Relaxed structures from a DFT study of these cases:
- a Si vacancy with added 2 H near the interface of SiO2 on Si(001) (model 3)
- a Si vacancy near the interface of SiO2 on Si(001) (model 3)

They can include metastable forms and reference structures, such as a clean host or a free molecule. Learned potentials proposed many of the starting structures, and made any amorphous part.

A periodic cell (H8O69Si132, charge -1, net moment 1 μB), relaxed in HSE06:
209
Lattice="10.8886 0 0 0 10.8886 0 0.5359 0.1607 30.0152" pbc="T T T"
O 2.813 8.188 0.177
O 8.31 2.707 0.276
Si 1.66 7.096 0.632
Si 1.286 1.286 0.743
Si 4.404 4.117 0.651
Si 3.932 9.311 0.651
Si 7.242 1.562 0.797
Si 7.457 7.383 0.807
Si 9.148 9.107 0.77
Si 9.425 3.775 0.861
Si 2.823 5.413 1.875
Si 2.819 0.023 1.995
Si 8.318 5.518 2.003
Si 0.089 8.201 1.992
Si 5.574 8.21 1.972
Si 5.664 2.766 2.073
Si 8.293 10.845 2.12
Si 10.925 2.614 2.199
Si 4.215 1.384 3.35
Si 1.483 4.086 3.342
Si 4.215 6.765 3.29
Si 6.967 4.159 3.42
Si 9.709 6.791 3.405
Si 1.446 9.561 3.372
Si 6.834 9.567 3.434
Si 9.619 1.267 3.543
Si 2.844 2.736 4.713
Si 5.543 5.462 4.744
Si 2.838 8.148 4.661
Si 8.268 8.166 4.714
Si 5.521 0.042 4.786
Si 8.275 2.736 4.778
Si 0.155 5.43 4.76
Si 0.13 10.842 4.837
Si 1.487 1.375 6.106
Si 6.9 1.394 6.133
Si 4.186 4.098 6.101
Si 9.661 4.075 6.115
Si 1.504 6.814 6.094
Si 6.918 6.812 6.095
Si 4.161 9.515 6.077
Si 9.614 9.496 6.137
Si 5.539 8.168 7.439
Si 11.003 2.711 7.474
Si 5.547 2.757 7.47
Si 8.284 5.441 7.451
Si 2.832 5.454 7.479
Si 10.996 8.139 7.463
Si 2.82 10.88 7.45
Si 8.268 10.9 7.477
Si 4.176 1.379 8.78
Si 1.443 4.089 8.827
Si 6.928 4.096 8.834
Si 4.204 6.815 8.841
Si 9.645 6.78 8.828
Si 1.453 9.523 8.814
Si 6.892 9.521 8.803
Si 9.634 1.368 8.855
Si 2.823 2.729 10.146
Si 8.252 8.139 10.147
Si 5.518 10.901 10.115
Si 8.28 2.748 10.221
Si 10.952 5.401 10.219
Si 5.589 5.465 10.196
Si 2.811 8.175 10.184
Si 10.995 10.871 10.193
Si 6.866 1.338 11.483
Si 1.481 1.373 11.52
Si 4.195 4.083 11.496
Si 1.472 6.759 11.529
Si 9.605 9.481 11.507
Si 4.153 9.604 11.508
Si 6.946 6.81 11.592
Si 9.535 4.153 11.667
Si 5.477 2.657 12.837
Si 11.023 2.75 12.845
Si 10.925 8.061 12.848
Si 5.546 8.258 12.795
Si 8.204 10.841 12.818
Si 2.916 5.466 12.894
Si 2.815 10.926 12.941
Si 8.078 5.432 13.154
H 6.372 3.579 13.601
Si 9.616 1.315 14.057
Si 1.403 9.433 14.113
Si 1.571 4.051 14.209
Si 4.298 6.92 14.207
Si 9.623 6.761 14.338
Si 6.888 9.511 14.259
Si 4.21 1.373 14.352
H 7.572 3.583 15.179
Si 5.991 5.807 15.415
Si 10.892 10.765 15.386
Si 2.816 8.205 15.495
Si 11.13 5.391 15.577
Si 8.531 2.571 15.679
Si 3.119 2.993 15.691
Si 8.269 8.189 15.654
Si 5.619 10.909 15.682
O 1.089 0.871 16.107
Si 4.402 4.681 16.646
Si 10.239 3.646 16.845
Si 1.871 6.538 16.844
Si 4.024 9.636 16.87
Si 9.434 9.729 16.897
Si 7.33 1.09 17
Si 0.948 2.015 17.24
O 2.472 2.58 17.193
Si 6.883 7.131 17.238
O 3.167 5.622 17.255
O 8.363 10.812 17.53
H 3.129 10.569 17.609
O 5.162 4.037 17.945
H 9.856 4.023 18.219
O 1.157 7.086 18.214
O 10.134 8.946 18.159
O 6.797 1.966 18.277
Si 5.391 8.539 18.37
O 0.45 1.25 18.584
Si 6.355 3.426 18.817
O 7.624 4.444 18.905
O 9.588 6.439 18.938
Si 10.699 7.627 18.912
Si 8.007 6.029 19.091
O 5.983 9.831 19.228
O 4.768 7.546 19.54
Si 10.965 1.233 20.144
O 5.769 3.221 20.301
O 11.107 8.109 20.408
O 9.368 1.149 20.479
O 4.705 0.825 20.721
O 7.736 6.327 20.693
Si 5.667 10.421 20.697
O 0.645 2.6 20.761
O 0.731 10.763 20.755
O 3.235 2.944 21.028
Si 4.586 7.7 21.138
Si 4.724 2.375 21.177
O 7.063 10.885 21.345
O 1.609 4.967 21.447
Si 10.96 9.409 21.351
O 3.073 7.268 21.514
O 4.922 9.241 21.537
Si 8.626 0.215 21.586
Si 1.783 3.346 21.611
O 9.374 9.671 21.581
O 5.562 6.739 21.988
Si 7.048 6.134 22.144
Si 2.365 6.08 22.342
O 6.996 4.581 22.623
O 5.25 2.539 22.703
O 0.781 9.143 22.77
O 8.785 0.889 23.042
O 1.551 2.841 23.124
O 3.508 5.251 23.134
O 7.78 6.958 23.34
O 1.388 6.702 23.462
Si 6.23 3.498 23.557
H 2.005 3.271 23.852
Si 0.693 8.068 23.961
O 10.063 7.731 24.31
O 7.247 2.548 24.375
Si 8.12 1.192 24.471
O 5.356 4.309 24.658
Si 3.957 5.102 24.664
Si 8.608 7.216 24.702
O 7.202 10.811 24.938
O 2.768 4.222 25.34
O 4.109 6.551 25.344
O 1.396 8.664 25.269
O 9.342 1.446 25.499
O 8.725 5.82 25.533
O 7.963 8.371 25.651
O 5.454 8.825 25.747
Si 6.897 9.56 25.929
H 2.87 10.612 25.921
O 0.775 2.692 26.173
Si 4.566 7.648 26.439
Si 2.167 9.44 26.453
Si 10.169 2.229 26.633
Si 2.05 3.569 26.631
O 9.367 3.603 26.979
Si 8.981 5.182 26.998
O 3.256 8.375 27.055
O 3.137 2.619 27.347
O 5.317 4.141 27.437
O 6.931 10.181 27.434
O 1.635 4.766 27.621
O 5.415 6.824 27.557
O 1.103 9.94 27.569
O 10.198 6.013 27.701
O 10.355 1.167 27.849
O 5.376 1.436 27.771
O 7.619 5.354 27.844
Si 4.583 2.817 28.033
Si 6.038 5.436 28.121
Si 6.157 0.219 28.515
Si 0.579 5.514 28.584
Si 11.031 10.763 28.578
O 9.931 9.747 29.208
O 1.379 6.707 29.32
O 5.108 10.178 29.327
H 7.708 7.298 29.391
O 7.215 0.917 29.506
O 4.414 3.125 29.611
O 10.892 4.448 29.639
O 5.776 5.347 29.722
H 2.379 2.4 29.797
O 0.968 0.367 29.868

A periodic cell (H8O69Si132, charge -2), relaxed in HSE06:
209
Lattice="10.8886 0 0 0 10.8886 0 0.5359 0.1607 30.0152" pbc="T T T"
O 2.821 8.177 0.165
O 8.321 2.695 0.264
Si 1.667 7.089 0.633
Si 3.938 9.299 0.65
Si 1.296 1.274 0.74
Si 4.406 4.114 0.656
Si 7.249 1.556 0.795
Si 7.465 7.374 0.8
Si 9.152 9.099 0.769
Si 9.434 3.763 0.856
Si 2.829 5.408 1.878
Si 2.83 0.012 1.991
Si 8.33 5.508 1.99
Si 0.097 8.194 1.988
Si 5.584 8.2 1.966
Si 5.674 2.762 2.068
Si 8.3 10.838 2.116
Si 0.049 2.605 2.192
Si 4.229 1.371 3.343
Si 1.495 4.072 3.341
Si 4.231 6.754 3.289
Si 6.987 4.151 3.411
Si 9.721 6.776 3.396
Si 1.459 9.55 3.369
Si 6.846 9.555 3.43
Si 9.634 1.256 3.537
Si 2.862 2.722 4.709
Si 5.566 5.451 4.737
Si 2.855 8.139 4.657
Si 8.282 8.15 4.706
Si 5.534 0.031 4.782
Si 8.292 2.726 4.772
Si 0.167 5.417 4.754
Si 0.147 10.832 4.831
Si 1.507 1.359 6.104
Si 6.918 1.381 6.124
Si 4.217 4.078 6.087
Si 9.681 4.059 6.113
Si 1.523 6.797 6.083
Si 6.933 6.802 6.096
Si 4.177 9.505 6.078
Si 9.633 9.478 6.122
Si 8.298 5.421 7.444
Si 11.017 8.125 7.45
Si 5.558 8.164 7.443
Si 0.141 2.696 7.472
Si 5.568 2.736 7.469
Si 2.866 5.437 7.455
Si 2.841 10.87 7.456
Si 8.286 10.879 7.458
Si 9.652 1.339 8.834
Si 4.203 1.36 8.794
Si 1.508 4.062 8.807
Si 6.946 4.077 8.834
Si 4.22 6.797 8.831
Si 9.666 6.766 8.809
Si 1.471 9.504 8.811
Si 6.909 9.526 8.806
Si 8.261 8.118 10.126
Si 5.562 10.918 10.149
Si 2.884 2.728 10.174
Si 8.296 2.7 10.198
Si 5.587 5.441 10.189
Si 11.017 5.386 10.156
Si 2.835 8.16 10.183
Si 11.013 10.853 10.187
Si 1.531 1.335 11.508
Si 1.486 6.74 11.519
Si 9.61 9.459 11.488
Si 4.188 9.58 11.509
Si 6.83 1.419 11.551
Si 4.302 4.016 11.559
Si 9.624 4.115 11.553
Si 7.001 6.739 11.559
Si 11.053 2.715 12.807
Si 10.905 8.018 12.841
Si 5.595 8.203 12.772
Si 8.193 10.836 12.772
Si 2.929 5.414 12.862
Si 5.783 2.938 13.044
Si 8.08 5.186 12.998
Si 2.861 10.913 12.957
Si 9.616 1.294 14.011
Si 1.391 9.408 14.076
Si 4.304 1.462 14.222
Si 1.566 4.03 14.2
Si 9.541 6.646 14.211
Si 4.238 6.935 14.168
Si 6.882 9.51 14.232
H 7.566 3.544 15.038
H 6.727 5.22 14.999
Si 10.861 10.726 15.339
Si 11.071 5.375 15.521
Si 2.77 8.184 15.495
Si 8.506 2.554 15.608
Si 8.256 8.132 15.579
Si 5.58 10.931 15.612
Si 3.111 2.931 15.66
Si 5.673 5.967 15.745
O 1.037 0.812 16.114
Si 10.205 3.623 16.797
Si 4.206 4.613 16.811
Si 1.766 6.522 16.836
Si 3.995 9.659 16.825
Si 9.378 9.7 16.838
Si 7.288 1.087 16.926
Si 0.907 1.987 17.209
O 2.446 2.504 17.168
Si 6.891 7.248 17.305
O 2.956 5.534 17.386
O 8.302 10.789 17.459
H 3.097 10.582 17.57
O 5.006 3.967 18.088
O 6.77 1.974 18.216
H 9.807 4.003 18.17
O 1.067 7.14 18.184
O 10.017 8.956 18.164
Si 5.357 8.624 18.379
O 0.4 1.258 18.577
Si 6.306 3.392 18.828
O 7.532 4.466 18.871
O 9.539 6.426 18.944
Si 10.615 7.647 18.898
Si 7.956 6.034 19.096
O 5.922 9.907 19.262
O 4.747 7.602 19.543
Si 10.938 1.248 20.133
O 5.835 3.129 20.35
O 11.031 8.123 20.4
O 9.342 1.186 20.493
O 7.719 6.304 20.71
Si 5.628 10.445 20.748
O 0.69 10.772 20.749
O 4.628 0.817 20.824
O 0.652 2.602 20.753
O 3.25 3.006 21.013
Si 4.574 7.712 21.142
Si 4.711 2.381 21.215
Si 10.91 9.423 21.341
O 7.028 10.935 21.375
O 1.585 4.98 21.452
O 3.058 7.28 21.516
Si 8.595 0.255 21.596
Si 1.784 3.36 21.595
O 4.93 9.235 21.587
O 9.33 9.704 21.596
O 5.54 6.726 21.984
Si 7.026 6.13 22.154
Si 2.348 6.092 22.34
O 6.983 4.581 22.65
O 5.202 2.567 22.752
O 0.745 9.151 22.755
O 8.766 0.931 23.053
O 1.57 2.838 23.108
O 3.489 5.264 23.137
O 7.758 6.963 23.347
O 1.369 6.715 23.459
Si 6.207 3.513 23.589
H 2.022 3.27 23.836
Si 0.673 8.083 23.95
O 10.046 7.743 24.313
O 7.215 2.555 24.411
Si 8.1 1.204 24.485
O 5.344 4.347 24.681
Si 3.934 5.119 24.667
Si 8.594 7.22 24.704
O 7.191 10.811 24.934
O 1.388 8.685 25.25
O 2.753 4.22 25.333
O 4.07 6.568 25.347
O 9.323 1.451 25.513
O 8.725 5.823 25.531
O 7.948 8.371 25.655
O 5.44 8.829 25.749
Si 6.885 9.562 25.93
H 2.863 10.623 25.912
O 0.764 2.69 26.174
Si 4.548 7.657 26.443
Si 2.154 9.453 26.442
Si 10.158 2.233 26.643
Si 2.04 3.569 26.628
O 9.36 3.61 26.98
Si 8.975 5.19 27
O 3.24 8.391 27.053
O 3.131 2.622 27.341
O 5.311 4.14 27.435
O 6.926 10.186 27.429
O 1.086 9.955 27.549
O 1.627 4.773 27.606
O 5.397 6.823 27.551
O 10.193 6.018 27.703
O 5.367 1.436 27.77
O 7.607 5.364 27.832
O 10.345 1.173 27.859
Si 4.576 2.818 28.035
Si 6.027 5.437 28.12
Si 6.152 0.22 28.517
Si 0.577 5.514 28.583
Si 11.023 10.764 28.58
O 9.928 9.741 29.201
O 1.383 6.702 29.316
O 5.107 10.171 29.319
H 7.718 7.297 29.381
O 7.215 0.919 29.498
O 4.408 3.128 29.609
O 10.896 4.433 29.622
O 5.772 5.347 29.718
H 2.387 2.376 29.781
O 0.971 0.357 29.863

A periodic cell (H8O69Si132, charge +2), relaxed in HSE06:
209
Lattice="10.8886 0 0 0 10.8886 0 0.5359 0.1607 30.0152" pbc="T T T"
O 2.826 8.143 0.19
O 8.323 2.664 0.286
Si 4.405 4.087 0.64
Si 1.671 7.055 0.634
Si 1.289 1.236 0.734
Si 3.94 9.27 0.652
Si 7.251 1.522 0.796
Si 7.466 7.336 0.812
Si 9.147 9.068 0.774
Si 9.439 3.733 0.855
Si 2.836 5.377 1.881
Si 8.332 5.47 2
Si 0.097 8.16 1.99
Si 5.585 8.167 1.971
Si 2.823 10.864 1.995
Si 5.669 2.725 2.063
Si 8.302 10.806 2.128
Si 0.056 2.577 2.194
Si 4.231 1.331 3.339
Si 1.503 4.04 3.34
Si 4.232 6.722 3.291
Si 6.988 4.103 3.412
Si 9.726 6.739 3.397
Si 1.46 9.509 3.371
Si 6.848 9.518 3.433
Si 9.643 1.228 3.541
Si 2.865 2.683 4.702
Si 5.57 5.41 4.728
Si 2.855 8.1 4.665
Si 8.286 8.111 4.701
Si 8.298 2.687 4.788
Si 0.174 5.38 4.755
Si 0.152 10.795 4.83
Si 5.533 10.878 4.784
Si 1.52 1.317 6.099
Si 6.923 1.326 6.132
Si 4.224 4.036 6.075
Si 9.696 4.029 6.125
Si 1.523 6.756 6.09
Si 6.941 6.754 6.083
Si 9.635 9.441 6.112
Si 4.179 9.464 6.085
Si 2.878 5.386 7.448
Si 5.56 8.098 7.429
Si 11.016 8.1 7.443
Si 0.157 2.646 7.473
Si 5.569 2.693 7.461
Si 8.307 5.398 7.452
Si 2.846 10.832 7.465
Si 8.287 10.816 7.469
Si 4.214 1.328 8.803
Si 9.664 1.283 8.824
Si 1.537 4.007 8.803
Si 6.953 4.031 8.813
Si 4.221 6.747 8.827
Si 9.658 6.769 8.819
Si 6.908 9.436 8.804
Si 1.468 9.467 8.808
Si 11.055 5.388 10.094
Si 5.549 10.813 10.119
Si 2.89 2.666 10.211
Si 8.306 2.656 10.172
Si 5.599 5.377 10.18
Si 2.838 8.119 10.164
Si 8.246 8.083 10.201
Si 11.009 10.803 10.196
Si 9.724 4.049 11.449
Si 1.523 1.266 11.526
Si 6.91 1.253 11.48
Si 1.513 6.695 11.491
Si 4.179 9.517 11.51
Si 4.295 4.017 11.58
Si 6.926 6.687 11.606
Si 9.612 9.453 11.556
Si 11.082 2.699 12.786
Si 10.915 7.956 12.8
Si 5.547 8.177 12.834
Si 5.607 2.544 12.928
Si 8.347 5.264 12.924
Si 2.937 5.423 12.885
Si 8.224 10.823 12.929
Si 2.824 10.819 12.966
Si 7.49 3.376 14.092
Si 1.231 9.432 14.078
Si 9.434 1.758 14.168
Si 1.567 4.026 14.154
Si 4.083 7.018 14.216
Si 9.63 6.655 14.317
Si 6.856 9.457 14.315
Si 4.197 1.303 14.388
H 6.577 5.473 14.841
Si 10.654 10.781 15.339
H 7.204 3.543 15.54
Si 2.485 8.105 15.539
Si 10.985 5.181 15.561
Si 8.225 8.06 15.622
Si 3.026 2.921 15.658
Si 5.552 6.057 15.743
Si 5.443 10.722 15.749
O 1.003 0.621 16.126
Si 9.974 3.148 16.188
Si 4.214 4.549 16.785
Si 1.671 6.347 16.927
Si 3.76 9.505 16.87
Si 9.289 9.643 16.891
Si 0.786 1.872 17.144
O 2.268 2.522 17.109
H 8.809 3.174 17.09
Si 6.885 7.176 17.333
O 2.971 5.467 17.383
O 8.175 10.635 17.609
Si 6.685 0.355 17.713
H 3.013 10.497 17.691
O 5.083 3.855 17.973
O 10.102 8.896 18.087
O 6.735 1.842 18.322
O 1.056 7.001 18.276
Si 5.308 8.572 18.287
O 11.136 1.302 18.538
Si 6.339 3.351 18.835
O 7.607 4.375 18.772
O 9.513 6.407 18.931
Si 10.614 7.61 18.945
O 5.904 10.184 18.971
Si 7.962 5.942 19.13
O 4.894 7.666 19.565
Si 10.947 1.34 20.141
O 5.849 3.267 20.351
O 11.004 8.175 20.401
O 9.373 1.342 20.553
O 0.743 2.706 20.613
Si 5.63 10.632 20.635
O 4.627 0.977 20.659
O 7.674 6.188 20.704
O 0.687 10.836 20.696
O 3.278 3.16 20.999
O 7.069 0.171 21.128
Si 4.712 2.511 21.214
Si 4.647 7.804 21.169
Si 10.895 9.5 21.333
O 1.607 5.113 21.405
O 4.976 9.387 21.392
O 3.135 7.372 21.491
O 9.309 9.797 21.516
Si 8.602 0.357 21.589
Si 1.79 3.493 21.553
O 5.639 6.912 22.048
Si 7.061 6.15 22.216
Si 2.382 6.196 22.332
O 5.226 2.559 22.734
O 6.908 4.622 22.717
O 0.702 9.248 22.747
O 1.507 2.929 23.027
O 8.645 0.949 23.064
O 3.504 5.341 23.123
O 7.915 6.966 23.311
O 1.407 6.846 23.42
Si 6.165 3.52 23.652
H 1.883 3.341 23.813
Si 0.708 8.193 23.971
O 10.111 7.816 24.404
Si 8.04 1.205 24.538
O 7.171 2.568 24.467
O 5.249 4.311 24.711
Si 3.867 5.131 24.681
Si 8.66 7.24 24.733
O 7.134 10.805 24.949
O 1.494 8.832 25.198
O 2.653 4.231 25.278
O 4.021 6.559 25.386
O 9.292 1.433 25.523
O 8.766 5.833 25.534
O 7.932 8.37 25.637
O 5.419 8.801 25.759
Si 6.856 9.542 25.944
H 2.938 10.698 26.077
O 0.745 2.651 26.173
Si 4.522 7.645 26.478
Si 2.192 9.507 26.492
Si 2.015 3.548 26.607
Si 10.137 2.216 26.656
O 9.352 3.602 26.984
Si 8.982 5.185 27.007
O 3.225 8.39 27.095
O 3.147 2.626 27.288
O 5.331 4.123 27.442
O 6.913 10.158 27.443
O 1.618 4.739 27.607
O 5.378 6.809 27.578
O 1.059 9.94 27.564
O 10.193 6.005 27.73
O 5.362 1.418 27.787
O 7.608 5.377 27.825
O 10.315 1.159 27.877
Si 4.574 2.807 28.02
Si 6.031 5.426 28.124
Si 6.144 0.199 28.524
Si 0.581 5.486 28.588
Si 10.994 10.747 28.588
O 9.905 9.716 29.218
O 1.394 6.665 29.331
O 5.102 10.152 29.339
H 7.722 7.251 29.396
O 7.213 0.881 29.516
O 4.381 3.119 29.6
O 10.906 4.408 29.64
O 5.788 5.321 29.731
H 2.394 2.326 29.774
O 0.932 0.327 29.892
